Relaxed structures from a DFT study of these cases:
- the reaction HCOOH → O2CH* + H* (by O-H scission) on bare Ru(0001)
- the reaction HCOOH → CHO2* + H* (by C-H scission) on bare Ru(0001)
- HCOOH adsorbed on bare Ru(0001)

They can include metastable forms and reference structures, such as a clean host or a free molecule. Learned potentials proposed many of the starting structures, and made any amorphous part.

A slab (CH2O2Ru64), relaxed in r2SCAN+rVV10 with the first 32 atoms held:
69
Lattice="10.788 0 0 -5.394 9.3427 0 0 0 25" pbc="T T F"
Ru 0 1.557 6
Ru 2.697 1.557 6
Ru 5.394 1.557 6
Ru 8.091 1.557 6
Ru -1.348 3.893 6
Ru 1.348 3.893 6
Ru 4.045 3.893 6
Ru 6.743 3.893 6
Ru -2.697 6.228 6
Ru 0 6.228 6
Ru 2.697 6.228 6
Ru 5.394 6.228 6
Ru -4.045 8.564 6
Ru -1.348 8.564 6
Ru 1.348 8.564 6
Ru 4.045 8.564 6
Ru 1.348 0.779 8.126
Ru 4.045 0.779 8.126
Ru 6.743 0.779 8.126
Ru 9.44 0.779 8.126
Ru 0 3.114 8.126
Ru 2.697 3.114 8.126
Ru 5.394 3.114 8.126
Ru 8.091 3.114 8.126
Ru -1.348 5.45 8.126
Ru 1.348 5.45 8.126
Ru 4.045 5.45 8.126
Ru 6.743 5.45 8.126
Ru -2.697 7.786 8.126
Ru 0 7.786 8.126
Ru 2.697 7.786 8.126
Ru 5.394 7.786 8.126
Ru -0.001 1.554 10.247
Ru 2.698 1.555 10.237
Ru 8.084 1.556 10.249
Ru -0.003 6.227 10.25
Ru -4.041 8.565 10.235
Ru 5.394 1.557 10.254
Ru -1.348 3.898 10.264
Ru 1.351 3.897 10.253
Ru 4.05 3.902 10.258
Ru 6.745 3.893 10.257
Ru -2.696 6.228 10.257
Ru 2.693 6.23 10.257
Ru 5.393 6.224 10.27
Ru -1.352 8.566 10.252
Ru 1.345 8.568 10.25
Ru 4.042 8.57 10.251
Ru 9.438 0.733 12.327
Ru 4.045 0.774 12.3
Ru 6.719 0.781 12.299
Ru 0.016 3.125 12.324
Ru 2.729 3.13 12.29
Ru 5.398 3.112 12.304
Ru 8.058 3.131 12.294
Ru 4.037 5.448 12.305
Ru 6.756 5.432 12.306
Ru -1.363 5.475 12.308
Ru 1.351 5.467 12.298
Ru -2.687 7.786 12.298
Ru -0.007 7.783 12.307
Ru 2.67 7.764 12.296
Ru 5.377 7.767 12.302
Ru 1.358 0.794 12.356
O 10.104 0.488 14.254
C 0.495 1.124 14.27
O 0.274 2.587 14.425
H -0.558 2.688 14.917
H 1.156 0.816 15.089

A slab (CH2O2Ru64), relaxed in r2SCAN+rVV10 with the first 32 atoms held:
69
Lattice="10.788 0 0 -5.394 9.3427 0 0 0 25" pbc="T T F"
Ru 0 1.557 6
Ru 2.697 1.557 6
Ru 5.394 1.557 6
Ru 8.091 1.557 6
Ru -1.348 3.893 6
Ru 1.348 3.893 6
Ru 4.045 3.893 6
Ru 6.743 3.893 6
Ru -2.697 6.228 6
Ru 0 6.228 6
Ru 2.697 6.228 6
Ru 5.394 6.228 6
Ru -4.045 8.564 6
Ru -1.348 8.564 6
Ru 1.348 8.564 6
Ru 4.045 8.564 6
Ru 1.348 0.779 8.126
Ru 4.045 0.779 8.126
Ru 6.743 0.779 8.126
Ru 9.44 0.779 8.126
Ru 0 3.114 8.126
Ru 2.697 3.114 8.126
Ru 5.394 3.114 8.126
Ru 8.091 3.114 8.126
Ru -1.348 5.45 8.126
Ru 1.348 5.45 8.126
Ru 4.045 5.45 8.126
Ru 6.743 5.45 8.126
Ru -2.697 7.786 8.126
Ru 0 7.786 8.126
Ru 2.697 7.786 8.126
Ru 5.394 7.786 8.126
Ru -0.003 1.56 10.242
Ru 5.393 1.561 10.242
Ru -2.699 6.228 10.249
Ru 2.695 6.229 10.248
Ru 2.695 1.558 10.264
Ru 8.089 1.557 10.254
Ru -1.349 3.894 10.257
Ru 1.347 3.892 10.256
Ru 4.043 3.891 10.256
Ru 6.74 3.894 10.258
Ru 0 6.229 10.259
Ru 5.39 6.229 10.258
Ru -4.048 8.565 10.254
Ru -1.351 8.566 10.254
Ru 1.348 8.566 10.253
Ru 4.042 8.566 10.253
Ru 1.328 0.754 12.297
Ru 4.06 0.755 12.297
Ru 6.73 0.783 12.305
Ru 9.445 0.783 12.305
Ru -0.029 3.117 12.298
Ru 5.416 3.117 12.297
Ru 8.088 3.111 12.305
Ru -1.349 5.45 12.302
Ru 1.325 5.472 12.294
Ru 4.062 5.472 12.294
Ru 6.736 5.451 12.302
Ru -2.701 7.793 12.304
Ru -0.003 7.794 12.304
Ru 2.694 7.785 12.303
Ru 5.391 7.793 12.304
Ru 2.693 3.115 12.363
H 2.695 1.044 14.382
O 2.693 3.423 14.502
O 2.693 1.327 15.354
C 2.695 2.623 15.436
H 2.698 2.986 16.468

A slab (CH2O2Ru64), relaxed in r2SCAN+rVV10 with the first 32 atoms held:
69
Lattice="10.788 0 0 -5.394 9.3427 0 0 0 25" pbc="T T F"
Ru 0 1.557 6
Ru 2.697 1.557 6
Ru 5.394 1.557 6
Ru 8.091 1.557 6
Ru -1.348 3.893 6
Ru 1.348 3.893 6
Ru 4.045 3.893 6
Ru 6.743 3.893 6
Ru -2.697 6.228 6
Ru 0 6.228 6
Ru 2.697 6.228 6
Ru 5.394 6.228 6
Ru -4.045 8.564 6
Ru -1.348 8.564 6
Ru 1.348 8.564 6
Ru 4.045 8.564 6
Ru 1.348 0.779 8.126
Ru 4.045 0.779 8.126
Ru 6.743 0.779 8.126
Ru 9.44 0.779 8.126
Ru 0 3.114 8.126
Ru 2.697 3.114 8.126
Ru 5.394 3.114 8.126
Ru 8.091 3.114 8.126
Ru -1.348 5.45 8.126
Ru 1.348 5.45 8.126
Ru 4.045 5.45 8.126
Ru 6.743 5.45 8.126
Ru -2.697 7.786 8.126
Ru 0 7.786 8.126
Ru 2.697 7.786 8.126
Ru 5.394 7.786 8.126
Ru -1.351 3.893 10.249
Ru 6.742 3.893 10.25
Ru -4.049 8.565 10.249
Ru -1.35 8.565 10.248
Ru -0.002 1.558 10.262
Ru 2.695 1.557 10.258
Ru 5.388 1.56 10.262
Ru 8.094 1.562 10.258
Ru 1.344 3.895 10.254
Ru 4.046 3.892 10.252
Ru -2.698 6.233 10.253
Ru -0.002 6.233 10.252
Ru 2.694 6.231 10.256
Ru 5.392 6.234 10.255
Ru 1.346 8.564 10.251
Ru 4.045 8.568 10.253
Ru 1.371 0.78 12.299
Ru 4.025 0.776 12.303
Ru 6.722 0.783 12.316
Ru 0.007 3.134 12.298
Ru 2.694 3.114 12.304
Ru 5.384 3.128 12.299
Ru 8.083 3.161 12.288
Ru -1.352 5.45 12.303
Ru 1.343 5.458 12.304
Ru 4.044 5.455 12.303
Ru 6.739 5.452 12.303
Ru 2.693 7.739 12.287
Ru -2.698 7.793 12.309
Ru -0.01 7.777 12.301
Ru 5.396 7.77 12.299
Ru 9.443 0.79 12.352
O 7.062 0.749 14.634
O 9.276 0.785 14.557
H 6.312 0.724 15.248
C 8.265 0.767 15.22
H 8.265 0.764 16.314

A slab (CH2O2Ru64), relaxed in r2SCAN+rVV10 with the first 32 atoms held:
69
Lattice="10.788 0 0 -5.394 9.3427 0 0 0 25" pbc="T T F"
Ru 0 1.557 6
Ru 2.697 1.557 6
Ru 5.394 1.557 6
Ru 8.091 1.557 6
Ru -1.348 3.893 6
Ru 1.348 3.893 6
Ru 4.045 3.893 6
Ru 6.743 3.893 6
Ru -2.697 6.228 6
Ru 0 6.228 6
Ru 2.697 6.228 6
Ru 5.394 6.228 6
Ru -4.045 8.564 6
Ru -1.348 8.564 6
Ru 1.348 8.564 6
Ru 4.045 8.564 6
Ru 1.348 0.779 8.126
Ru 4.045 0.779 8.126
Ru 6.743 0.779 8.126
Ru 9.44 0.779 8.126
Ru 0 3.114 8.126
Ru 2.697 3.114 8.126
Ru 5.394 3.114 8.126
Ru 8.091 3.114 8.126
Ru -1.348 5.45 8.126
Ru 1.348 5.45 8.126
Ru 4.045 5.45 8.126
Ru 6.743 5.45 8.126
Ru -2.697 7.786 8.126
Ru 0 7.786 8.126
Ru 2.697 7.786 8.126
Ru 5.394 7.786 8.126
Ru 1.348 3.892 10.246
Ru -0.001 6.231 10.247
Ru 5.383 6.23 10.245
Ru -4.051 8.565 10.241
Ru 4.038 8.559 10.243
Ru -0.003 1.557 10.254
Ru 2.696 1.563 10.264
Ru 5.388 1.558 10.258
Ru 8.087 1.564 10.253
Ru -1.35 3.895 10.253
Ru 4.04 3.891 10.251
Ru 6.742 3.888 10.256
Ru -2.699 6.233 10.25
Ru 2.698 6.231 10.252
Ru -1.346 8.562 10.26
Ru 1.343 8.564 10.251
Ru 1.334 0.832 12.329
Ru 4.076 0.798 12.297
Ru 6.736 0.78 12.299
Ru 9.403 0.806 12.29
Ru -0.011 3.133 12.291
Ru 2.702 3.133 12.298
Ru 5.385 3.11 12.303
Ru 8.091 3.117 12.299
Ru -1.338 5.431 12.29
Ru 1.336 5.445 12.303
Ru 4.037 5.434 12.317
Ru 6.749 5.41 12.289
Ru -2.673 7.752 12.328
Ru 0.021 7.785 12.296
Ru 2.678 7.795 12.318
Ru 5.393 7.789 12.412
H 4.067 7.021 13.41
C -4.218 8.331 13.981
O -3.231 7.695 14.442
O 0.977 0.257 14.549
H 1.726 0.426 15.153

A slab (CH2O2Ru64), relaxed in r2SCAN+rVV10 with the first 32 atoms held:
69
Lattice="10.788 0 0 -5.394 9.3427 0 0 0 25" pbc="T T F"
Ru 0 1.557 6
Ru 2.697 1.557 6
Ru 5.394 1.557 6
Ru 8.091 1.557 6
Ru -1.348 3.893 6
Ru 1.348 3.893 6
Ru 4.045 3.893 6
Ru 6.743 3.893 6
Ru -2.697 6.228 6
Ru 0 6.228 6
Ru 2.697 6.228 6
Ru 5.394 6.228 6
Ru -4.045 8.564 6
Ru -1.348 8.564 6
Ru 1.348 8.564 6
Ru 4.045 8.564 6
Ru 1.348 0.779 8.126
Ru 4.045 0.779 8.126
Ru 6.743 0.779 8.126
Ru 9.44 0.779 8.126
Ru 0 3.114 8.126
Ru 2.697 3.114 8.126
Ru 5.394 3.114 8.126
Ru 8.091 3.114 8.126
Ru -1.348 5.45 8.126
Ru 1.348 5.45 8.126
Ru 4.045 5.45 8.126
Ru 6.743 5.45 8.126
Ru -2.697 7.786 8.126
Ru 0 7.786 8.126
Ru 2.697 7.786 8.126
Ru 5.394 7.786 8.126
Ru 1.347 3.893 10.247
Ru 6.74 3.894 10.249
Ru -1.351 8.566 10.248
Ru 4.044 8.565 10.246
Ru -0.003 1.559 10.254
Ru 2.694 1.559 10.257
Ru 5.392 1.561 10.257
Ru 8.091 1.56 10.253
Ru -1.351 3.892 10.253
Ru 4.044 3.895 10.257
Ru -2.701 6.229 10.257
Ru 0 6.229 10.255
Ru 2.695 6.23 10.258
Ru 5.392 6.229 10.257
Ru -4.049 8.566 10.256
Ru 1.348 8.564 10.254
Ru 1.342 0.783 12.305
Ru 4.042 0.783 12.302
Ru 6.744 0.781 12.305
Ru 9.434 0.773 12.306
Ru 0.004 3.121 12.306
Ru 2.683 3.095 12.297
Ru 5.402 3.091 12.296
Ru 8.083 3.117 12.305
Ru -1.35 5.449 12.304
Ru 1.318 5.452 12.295
Ru 6.765 5.456 12.297
Ru -2.704 7.786 12.302
Ru 0.001 7.785 12.303
Ru 2.679 7.812 12.295
Ru 5.404 7.807 12.297
Ru 4.041 5.453 12.351
O 4.149 5.385 14.547
H 2.518 6.479 15.128
C 3.407 5.888 15.374
O 3.604 5.768 16.671
H 4.405 5.234 16.808

A slab (CH2O2Ru64), relaxed in r2SCAN+rVV10 with the first 32 atoms held:
69
Lattice="10.788 0 0 -5.394 9.3427 0 0 0 25" pbc="T T F"
Ru 0 1.557 6
Ru 2.697 1.557 6
Ru 5.394 1.557 6
Ru 8.091 1.557 6
Ru -1.348 3.893 6
Ru 1.348 3.893 6
Ru 4.045 3.893 6
Ru 6.743 3.893 6
Ru -2.697 6.228 6
Ru 0 6.228 6
Ru 2.697 6.228 6
Ru 5.394 6.228 6
Ru -4.045 8.564 6
Ru -1.348 8.564 6
Ru 1.348 8.564 6
Ru 4.045 8.564 6
Ru 1.348 0.779 8.126
Ru 4.045 0.779 8.126
Ru 6.743 0.779 8.126
Ru 9.44 0.779 8.126
Ru 0 3.114 8.126
Ru 2.697 3.114 8.126
Ru 5.394 3.114 8.126
Ru 8.091 3.114 8.126
Ru -1.348 5.45 8.126
Ru 1.348 5.45 8.126
Ru 4.045 5.45 8.126
Ru 6.743 5.45 8.126
Ru -2.697 7.786 8.126
Ru 0 7.786 8.126
Ru 2.697 7.786 8.126
Ru 5.394 7.786 8.126
Ru 5.386 1.558 10.25
Ru -0.001 6.228 10.248
Ru 2.692 6.225 10.25
Ru -1.351 8.567 10.248
Ru 0.006 1.564 10.257
Ru 2.695 1.553 10.257
Ru 8.09 1.558 10.255
Ru -1.353 3.9 10.252
Ru 1.342 3.896 10.256
Ru 4.047 3.897 10.261
Ru 6.74 3.891 10.253
Ru -2.696 6.232 10.259
Ru 5.388 6.231 10.252
Ru -4.044 8.563 10.251
Ru 1.345 8.564 10.257
Ru 4.042 8.566 10.255
Ru 1.342 0.778 12.333
Ru 4.063 0.779 12.298
Ru 6.722 0.789 12.323
Ru 9.411 0.767 12.298
Ru -0.007 3.116 12.332
Ru 2.738 3.141 12.286
Ru 5.396 3.114 12.302
Ru 8.065 3.132 12.293
Ru -1.362 5.473 12.296
Ru 1.356 5.468 12.298
Ru 4.043 5.457 12.302
Ru 6.738 5.453 12.297
Ru -2.689 7.768 12.296
Ru -0.015 7.781 12.305
Ru 2.691 7.769 12.323
Ru 5.395 7.761 12.292
H 2.691 9.34 13.397
O 1.216 0.961 14.421
O 0.089 2.916 14.421
C 0.652 1.938 14.981
H 0.651 1.938 16.078

A slab (CH2O2Ru64), relaxed in r2SCAN+rVV10 with the first 32 atoms held:
69
Lattice="10.788 0 0 -5.394 9.3427 0 0 0 25" pbc="T T F"
Ru 0 1.557 6
Ru 2.697 1.557 6
Ru 5.394 1.557 6
Ru 8.091 1.557 6
Ru -1.348 3.893 6
Ru 1.348 3.893 6
Ru 4.045 3.893 6
Ru 6.743 3.893 6
Ru -2.697 6.228 6
Ru 0 6.228 6
Ru 2.697 6.228 6
Ru 5.394 6.228 6
Ru -4.045 8.564 6
Ru -1.348 8.564 6
Ru 1.348 8.564 6
Ru 4.045 8.564 6
Ru 1.348 0.779 8.126
Ru 4.045 0.779 8.126
Ru 6.743 0.779 8.126
Ru 9.44 0.779 8.126
Ru 0 3.114 8.126
Ru 2.697 3.114 8.126
Ru 5.394 3.114 8.126
Ru 8.091 3.114 8.126
Ru -1.348 5.45 8.126
Ru 1.348 5.45 8.126
Ru 4.045 5.45 8.126
Ru 6.743 5.45 8.126
Ru -2.697 7.786 8.126
Ru 0 7.786 8.126
Ru 2.697 7.786 8.126
Ru 5.394 7.786 8.126
Ru 2.695 1.553 10.249
Ru 5.391 1.56 10.247
Ru 1.354 3.886 10.235
Ru 6.739 3.895 10.25
Ru 0.007 6.225 10.244
Ru 2.698 6.223 10.244
Ru 5.393 6.231 10.249
Ru -0.007 1.557 10.254
Ru 8.085 1.557 10.252
Ru -1.346 3.898 10.256
Ru 4.037 3.897 10.254
Ru -2.698 6.231 10.258
Ru -4.048 8.561 10.259
Ru -1.353 8.576 10.26
Ru 1.342 8.565 10.251
Ru 4.047 8.571 10.258
Ru 1.342 0.779 12.299
Ru 4.032 0.816 12.296
Ru 6.744 0.798 12.296
Ru 9.432 0.786 12.299
Ru -0.018 3.102 12.297
Ru 2.698 3.09 12.315
Ru 5.399 3.113 12.304
Ru 8.079 3.114 12.299
Ru -1.376 5.421 12.294
Ru 6.731 5.448 12.3
Ru 4.072 5.459 12.32
Ru -2.725 7.799 12.297
Ru -0.007 7.795 12.323
Ru 2.725 7.817 12.289
Ru 5.39 7.785 12.304
Ru 1.309 5.477 12.448
H 2.673 4.665 13.364
C 0.728 6.142 14.261
O 0.139 7.257 14.383
O 0.977 5.469 15.383
H 0.631 5.994 16.127
